Relaxed structures from a DFT study of CH3CCC(CH3)O adsorbed on Al/Rh-terminated RhAl(110)

They can include metastable forms and reference structures, such as a clean host or a free molecule. Learned potentials proposed many of the starting structures, and made any amorphous part.

A slab (Al32C5H6ORh32), relaxed in rev-vdW-DF2 with the first 32 atoms held:
76
Lattice="10.3569 0 0 -3.4523 9.7646 0 0 0 25" pbc="T T F"
Rh 0.863 1.221 6
Al 3.452 1.221 6
Rh 6.042 1.221 6
Al 8.631 1.221 6
Al 0 3.662 6
Rh 2.589 3.662 6
Al 5.178 3.662 6
Rh 7.768 3.662 6
Rh -0.863 6.103 6
Al 1.726 6.103 6
Rh 4.315 6.103 6
Al 6.905 6.103 6
Al -1.726 8.544 6
Rh 0.863 8.544 6
Al 3.452 8.544 6
Rh 6.042 8.544 6
Al 0 0 8.114
Rh 2.589 0 8.114
Al 5.178 0 8.114
Rh 7.768 0 8.114
Rh -0.863 2.441 8.114
Al 1.726 2.441 8.114
Rh 4.315 2.441 8.114
Al 6.905 2.441 8.114
Al -1.726 4.882 8.114
Rh 0.863 4.882 8.114
Al 3.452 4.882 8.114
Rh 6.042 4.882 8.114
Rh -2.589 7.324 8.114
Al 0 7.324 8.114
Rh 2.589 7.324 8.114
Al 5.179 7.324 8.114
Rh 0.878 1.212 10.171
Al 3.455 1.218 10.25
Rh 6.033 1.234 10.198
Al 8.623 1.223 10.225
Al 0.006 3.66 10.233
Rh 2.596 3.658 10.182
Rh 7.751 3.664 10.241
Rh -0.886 6.113 10.207
Al 1.72 6.103 10.234
Rh 4.321 6.092 10.191
Rh 0.852 8.546 10.19
Al 3.437 8.546 10.231
Rh 6.061 8.544 10.175
Al -1.716 8.556 10.23
Al 5.182 3.666 10.27
Al 6.909 6.108 10.252
Rh 7.748 0.01 12.215
Rh -0.829 2.392 12.204
Rh 0.883 4.884 12.238
Rh 2.546 7.322 12.244
Rh 4.31 2.447 12.256
Rh 6.015 5.013 12.327
Rh -0.888 9.741 12.258
Al 1.723 2.439 12.412
Al -1.628 4.825 12.429
Rh 7.684 7.314 12.363
Al 5.074 7.389 12.368
Al 6.892 9.741 12.43
Al 1.711 9.755 12.425
Al 3.448 4.896 12.455
Al -0.046 7.301 12.475
Al 6.867 2.43 12.669
C 7.298 4.959 14.023
C 7.036 6.327 14.069
O 7.208 2.673 14.498
C 7.479 3.879 14.902
H 5.862 7.882 15.076
C 6.465 6.989 15.298
H 5.864 6.284 15.896
H 7.312 7.335 15.916
H -1.203 3.523 16.165
C 8.165 4.009 16.224
H 8.299 5.056 16.519
H 7.586 3.474 16.992

A slab (Al32C5H6ORh32), relaxed in rev-vdW-DF2 with the first 32 atoms held:
76
Lattice="10.3569 0 0 -3.4523 9.7646 0 0 0 25" pbc="T T F"
Rh 0.863 1.221 6
Al 3.452 1.221 6
Rh 6.042 1.221 6
Al 8.631 1.221 6
Al 0 3.662 6
Rh 2.589 3.662 6
Al 5.178 3.662 6
Rh 7.768 3.662 6
Rh -0.863 6.103 6
Al 1.726 6.103 6
Rh 4.315 6.103 6
Al 6.905 6.103 6
Al -1.726 8.544 6
Rh 0.863 8.544 6
Al 3.452 8.544 6
Rh 6.042 8.544 6
Al 0 0 8.114
Rh 2.589 0 8.114
Al 5.178 0 8.114
Rh 7.768 0 8.114
Rh -0.863 2.441 8.114
Al 1.726 2.441 8.114
Rh 4.315 2.441 8.114
Al 6.905 2.441 8.114
Al -1.726 4.882 8.114
Rh 0.863 4.882 8.114
Al 3.452 4.882 8.114
Rh 6.042 4.882 8.114
Rh -2.589 7.324 8.114
Al 0 7.324 8.114
Rh 2.589 7.324 8.114
Al 5.179 7.324 8.114
Rh 0.874 1.219 10.19
Al 3.442 1.208 10.23
Rh 6.022 1.221 10.175
Al 8.646 1.219 10.231
Al 0.006 3.662 10.234
Rh 2.613 3.652 10.208
Rh 7.762 3.672 10.191
Rh -0.87 6.106 10.182
Al 1.72 6.104 10.233
Rh 4.332 6.101 10.241
Al -1.729 8.547 10.25
Al 3.46 8.542 10.225
Rh 6.05 8.531 10.198
Rh 0.848 8.553 10.171
Al 5.174 3.656 10.252
Al 6.901 6.099 10.269
Rh -0.82 2.443 12.244
Rh 0.843 4.88 12.238
Rh 2.556 7.372 12.205
Rh 4.335 9.754 12.215
Rh 2.614 0.024 12.258
Rh 6.068 4.751 12.326
Rh -2.584 7.318 12.256
Al 0.014 0.01 12.425
Al 5.191 0.023 12.43
Al 7.009 2.375 12.367
Rh 4.399 2.45 12.363
Al 3.354 4.94 12.43
Al 0.003 7.325 12.411
Al 1.772 2.464 12.475
Al -1.721 4.868 12.455
Al 5.215 7.334 12.67
C 4.786 4.805 14.023
C 5.051 3.437 14.068
O 4.88 7.09 14.5
C 4.611 5.884 14.904
H 6.227 1.883 15.073
C 5.626 2.777 15.295
H 4.782 2.434 15.919
H 6.231 3.483 15.889
C 3.94 5.752 16.234
H 2.967 6.269 16.2
H 3.779 4.705 16.514
H 4.548 6.255 17.002

A slab (Al32C5H6ORh32), relaxed in rev-vdW-DF2 with the first 32 atoms held:
76
Lattice="10.3569 0 0 -3.4523 9.7646 0 0 0 25" pbc="T T F"
Rh 0.863 1.221 6
Al 3.452 1.221 6
Rh 6.042 1.221 6
Al 8.631 1.221 6
Al 0 3.662 6
Rh 2.589 3.662 6
Al 5.178 3.662 6
Rh 7.768 3.662 6
Rh -0.863 6.103 6
Al 1.726 6.103 6
Rh 4.315 6.103 6
Al 6.905 6.103 6
Al -1.726 8.544 6
Rh 0.863 8.544 6
Al 3.452 8.544 6
Rh 6.042 8.544 6
Al 0 0 8.114
Rh 2.589 0 8.114
Al 5.178 0 8.114
Rh 7.768 0 8.114
Rh -0.863 2.441 8.114
Al 1.726 2.441 8.114
Rh 4.315 2.441 8.114
Al 6.905 2.441 8.114
Al -1.726 4.882 8.114
Rh 0.863 4.882 8.114
Al 3.452 4.882 8.114
Rh 6.042 4.882 8.114
Rh -2.589 7.324 8.114
Al 0 7.324 8.114
Rh 2.589 7.324 8.114
Al 5.179 7.324 8.114
Rh 0.886 1.21 10.208
Rh 6.036 1.231 10.191
Al 8.637 1.221 10.234
Al -0.006 3.663 10.233
Rh 2.606 3.66 10.241
Rh 7.761 3.665 10.182
Rh -0.878 6.112 10.171
Al 1.734 6.1 10.225
Rh 4.324 6.09 10.198
Al 6.902 6.105 10.25
Al -1.736 8.532 10.23
Rh 0.844 8.544 10.175
Al 3.468 8.542 10.231
Rh 6.053 8.542 10.19
Al 3.448 1.215 10.251
Al 5.175 3.658 10.269
Rh 7.811 0.001 12.244
Rh 9.474 2.439 12.238
Rh 0.83 4.931 12.205
Rh 2.609 7.313 12.216
Rh 4.342 2.31 12.325
Rh 6.047 4.877 12.256
Rh -2.564 7.347 12.258
Rh 2.673 0.009 12.363
Al 1.628 2.498 12.431
Al -1.723 4.884 12.411
Al 0.013 7.347 12.429
Al 5.193 7.333 12.426
Al 1.831 9.699 12.367
Al 0.047 0.023 12.475
Al 6.909 2.427 12.455
Al 3.489 4.893 12.67
C 3.061 2.363 14.022
C 3.327 0.995 14.067
O 3.153 4.648 14.5
C 2.885 3.442 14.904
H 1.052 9.205 15.07
C 3.905 0.335 15.293
H 4.513 1.041 15.885
H -0.391 9.758 15.919
C 2.217 3.308 16.235
H 1.254 3.844 16.212
H 2.039 2.261 16.504
H 2.838 3.791 17.005

A slab (Al32C5H6ORh32), relaxed in rev-vdW-DF2 with the first 32 atoms held:
76
Lattice="10.3569 0 0 -3.4523 9.7646 0 0 0 25" pbc="T T F"
Rh 0.863 1.221 6
Al 3.452 1.221 6
Rh 6.042 1.221 6
Al 8.631 1.221 6
Al 0 3.662 6
Rh 2.589 3.662 6
Al 5.178 3.662 6
Rh 7.768 3.662 6
Rh -0.863 6.103 6
Al 1.726 6.103 6
Rh 4.315 6.103 6
Al 6.905 6.103 6
Al -1.726 8.544 6
Rh 0.863 8.544 6
Al 3.452 8.544 6
Rh 6.042 8.544 6
Al 0 0 8.114
Rh 2.589 0 8.114
Al 5.178 0 8.114
Rh 7.768 0 8.114
Rh -0.863 2.441 8.114
Al 1.726 2.441 8.114
Rh 4.315 2.441 8.114
Al 6.905 2.441 8.114
Al -1.726 4.882 8.114
Rh 0.863 4.882 8.114
Al 3.452 4.882 8.114
Rh 6.042 4.882 8.114
Rh -2.589 7.324 8.114
Al 0 7.324 8.114
Rh 2.589 7.324 8.114
Al 5.179 7.324 8.114
Rh 0.849 1.234 10.177
Al 3.444 1.214 10.209
Rh 6.058 1.208 10.172
Al 8.633 1.219 10.248
Rh 2.572 3.686 10.245
Al 5.188 3.655 10.236
Rh 7.785 3.651 10.172
Rh -0.843 6.083 10.208
Al 1.726 6.103 10.24
Rh 4.287 6.111 10.245
Al 6.907 6.113 10.209
Rh 0.889 8.532 10.208
Al -1.744 8.557 10.232
Rh 6.024 8.552 10.177
Al 0.003 3.659 10.266
Al 3.456 8.542 10.267
Rh 2.578 0.035 12.224
Rh 4.334 2.356 12.198
Rh 6.128 4.893 12.198
Rh 7.731 7.323 12.224
Rh -0.862 2.443 12.27
Al -0.135 7.419 12.339
Rh 4.314 9.762 12.27
Al 1.72 2.445 12.425
Al 6.911 2.436 12.399
Al -1.701 4.888 12.431
Rh 0.916 4.969 12.376
Rh 2.525 7.244 12.377
Al 5.172 7.328 12.426
Al 1.729 9.739 12.431
Al -3.445 9.759 12.44
Al 3.647 4.745 12.546
C 2.13 5.816 13.938
C 1.007 6.611 13.933
O 3.943 4.531 14.473
C 2.964 5.22 14.931
H -0.587 7.748 14.923
C 0.284 7.121 15.163
H -0.072 6.265 15.76
H 0.977 7.723 15.774
C 2.768 5.35 16.404
H 1.773 4.981 16.697
H 2.826 6.407 16.709
H 3.542 4.776 16.927

A slab (Al32C5H6ORh32), relaxed in rev-vdW-DF2 with the first 32 atoms held:
76
Lattice="10.3569 0 0 -3.4523 9.7646 0 0 0 25" pbc="T T F"
Rh 0.863 1.221 6
Al 3.452 1.221 6
Rh 6.042 1.221 6
Al 8.631 1.221 6
Al 0 3.662 6
Rh 2.589 3.662 6
Al 5.178 3.662 6
Rh 7.768 3.662 6
Rh -0.863 6.103 6
Al 1.726 6.103 6
Rh 4.315 6.103 6
Al 6.905 6.103 6
Al -1.726 8.544 6
Rh 0.863 8.544 6
Al 3.452 8.544 6
Rh 6.042 8.544 6
Al 0 0 8.114
Rh 2.589 0 8.114
Al 5.178 0 8.114
Rh 7.768 0 8.114
Rh -0.863 2.441 8.114
Al 1.726 2.441 8.114
Rh 4.315 2.441 8.114
Al 6.905 2.441 8.114
Al -1.726 4.882 8.114
Rh 0.863 4.882 8.114
Al 3.452 4.882 8.114
Rh 6.042 4.882 8.114
Rh -2.589 7.324 8.114
Al 0 7.324 8.114
Rh 2.589 7.324 8.114
Al 5.179 7.324 8.114
Rh 0.848 1.229 10.171
Al 3.46 1.218 10.225
Rh 6.05 1.208 10.198
Al 8.628 1.223 10.25
Al -0.01 3.649 10.23
Rh 2.57 3.662 10.175
Al 5.194 3.66 10.231
Rh 7.779 3.66 10.19
Rh -0.84 6.093 10.208
Rh 4.31 6.113 10.191
Al 6.911 6.103 10.234
Al -1.732 8.546 10.233
Rh 0.88 8.542 10.241
Rh 6.035 8.547 10.182
Al 1.722 6.098 10.252
Al 3.449 8.54 10.269
Rh 2.556 0.049 12.205
Rh 4.336 2.431 12.215
Rh 6.085 4.884 12.244
Rh 7.748 7.322 12.238
Rh -0.838 2.465 12.258
Rh 2.616 7.192 12.326
Rh 4.321 9.759 12.256
Al 0.003 0.002 12.411
Al 1.739 2.464 12.43
Al 6.919 2.451 12.425
Al 3.557 4.816 12.367
Rh 0.947 4.891 12.363
Al -0.097 7.381 12.431
Al -1.679 4.905 12.475
Al 5.184 7.309 12.455
Al 5.215 0.011 12.671
C 1.335 7.246 14.023
C 1.599 5.878 14.068
O 1.43 9.53 14.502
C 1.163 8.325 14.906
H 2.773 4.321 15.072
C 2.174 5.216 15.295
H 1.329 4.874 15.919
H 2.78 5.921 15.889
C 0.497 8.192 16.239
H -0.465 8.73 16.217
H 0.317 7.145 16.508
H 1.121 8.673 17.007
